Relaxed structures from a DFT study of anatase TiO2 with 2 Al for Ti and 1 O vacancy in 8 formula units; lowest arrangement found, (101) film at +2% biaxial strain

They can include metastable forms, forms that only their symmetry keeps from distorting, and reference structures, such as a clean host or a free molecule. Many lattices were held, and may come from another functional. Learned potentials proposed many of the starting structures, and made any amorphous part.

A crystal, started in the anatase structure (Al2Ti6O15), relaxed in PBEsol while clamped as a (101) film:
{"group": "P-1", "cell": {"a": 4.987, "b": 5.07, "c": 10.439, "alpha": 78.04, "beta": 84.11, "gamma": 84.61}, "sites": [["Al", "2i", 0.4105, 0.8923, 0.6317], ["O", "1g", 0, 0.5, 0.5], ["O", "2i", 0.0268, 0.5827, 0.196], ["O", "2i", 0.0279, 0.1815, 0.0558], ["O", "2i", 0.0941, 0.0309, 0.6967], ["O", "2i", 0.36, 0.8613, 0.4602], ["O", "2i", 0.4442, 0.4382, 0.3014], ["O", "2i", 0.4538, 0.3261, 0.9465], ["O", "2i", 0.4753, 0.0332, 0.2029], ["Ti", "2i", 0.1742, 0.6912, 0.3584], ["Ti", "2i", 0.1852, 0.1189, 0.8785], ["Ti", "2i", 0.3175, 0.3728, 0.1223]]}

A crystal, started in the anatase structure (Al2Ti6O15), relaxed in r2SCAN+rVV10 while clamped as a (101) film:
{"group": "P-1", "cell": {"a": 4.958, "b": 5.018, "c": 10.454, "alpha": 76.97, "beta": 84.26, "gamma": 84.4}, "sites": [["Al", "2i", 0.4127, 0.8885, 0.6311], ["O", "1g", 0, 0.5, 0.5], ["O", "2i", 0.0133, 0.5849, 0.1986], ["O", "2i", 0.0198, 0.1909, 0.0526], ["O", "2i", 0.0974, 0.0192, 0.6982], ["O", "2i", 0.3605, 0.8606, 0.4616], ["O", "2i", 0.4428, 0.4443, 0.2985], ["O", "2i", 0.4623, 0.0319, 0.2065], ["O", "2i", 0.4671, 0.3123, 0.9515], ["Ti", "2i", 0.1729, 0.6986, 0.3574], ["Ti", "2i", 0.1962, 0.1114, 0.8795], ["Ti", "2i", 0.3077, 0.3798, 0.1223]]}

A crystal, started in the anatase structure (Al2Ti6O15), relaxed in LDA while clamped as a (101) film:
{"group": "P-1", "cell": {"a": 4.913, "b": 4.97, "c": 10.36, "alpha": 76.46, "beta": 84.13, "gamma": 84.8}, "sites": [["Al", "2i", 0.4134, 0.8884, 0.632], ["O", "1g", 0, 0.5, 0.5], ["O", "2i", 0.0088, 0.5828, 0.1989], ["O", "2i", 0.0195, 0.1926, 0.0513], ["O", "2i", 0.0992, 0.0197, 0.7018], ["O", "2i", 0.3573, 0.8583, 0.4631], ["O", "2i", 0.4403, 0.4455, 0.2952], ["O", "2i", 0.4554, 0.0269, 0.208], ["O", "2i", 0.4715, 0.3085, 0.953], ["Ti", "2i", 0.1732, 0.7003, 0.3547], ["Ti", "2i", 0.2008, 0.1112, 0.8796], ["Ti", "2i", 0.3035, 0.3795, 0.1223]]}
